Relaxed crystal structures

Rb4Au3 (I-43d), relaxed in r2SCAN:
{"group": "I-43d", "cell": {"a": 10.337}, "sites": [["Au", "12a", 0.375, 0, 0.25], ["Rb", "16c", 0.0747, 0.0747, 0.0747]]}

Rb2AuTl (Fm-3m), relaxed in PBEsol:
{"group": "Fm-3m", "cell": {"a": 8.331}, "sites": [["Au", "4a", 0, 0, 0], ["Tl", "4b", 0.5, 0.5, 0.5], ["Rb", "8c", 0.25, 0.25, 0.25]]}

Rb2AuTl (I4/mmm), relaxed in r2SCAN:
{"group": "I4/mmm", "cell": {"a": 6.62, "c": 7.042}, "sites": [["Rb", "4d", 0, 0.5, 0.25], ["Au", "2a", 0, 0, 0], ["Tl", "2b", 0, 0, 0.5]]}

Rb2AuTl (I4/mmm), no spin, relaxed in r2SCAN:
{"group": "I4/mmm", "cell": {"a": 6.542, "c": 7.063}, "sites": [["Rb", "4d", 0, 0.5, 0.25], ["Au", "2a", 0, 0, 0], ["Tl", "2b", 0, 0, 0.5]]}

Rb2Au3 (P4332), relaxed in r2SCAN:
{"group": "P4_332", "cell": {"a": 8.446}, "sites": [["Rb", "8c", 0.0153, 0.0153, 0.0153], ["Au", "12d", 0.125, 0.4066, 0.8434]]}

RbAu (Cmcm), relaxed in PBEsol:
{"group": "Cmcm", "cell": {"a": 4.809, "b": 11.996, "c": 4.815}, "sites": [["Rb", "4c", 0, 0.1436, 0.25], ["Au", "4c", 0, 0.4413, 0.25]]}

Rb4Au7Tl2 (R-3m), relaxed in r2SCAN:
{"group": "R-3m", "cell": {"a": 6.917, "c": 29.775}, "sites": [["Au", "3a", 0, 0, 0], ["Au", "18h", 0.1343, 0.8657, 0.0755], ["Tl", "6c", 0, 0, 0.4511], ["Rb", "6c", 0, 0, 0.3169], ["Rb", "6c", 0, 0, 0.1877]]}

Rb3Au7 (Cmmm), relaxed in PBEsol:
{"group": "Cmmm", "cell": {"a": 5.579, "b": 13.283, "c": 7.244}, "sites": [["Rb", "2b", 0.5, 0, 0], ["Rb", "4j", 0, 0.3375, 0.5], ["Au", "2d", 0, 0, 0.5], ["Au", "4e", 0.25, 0.25, 0], ["Au", "8n", 0, 0.1068, 0.1938]]}
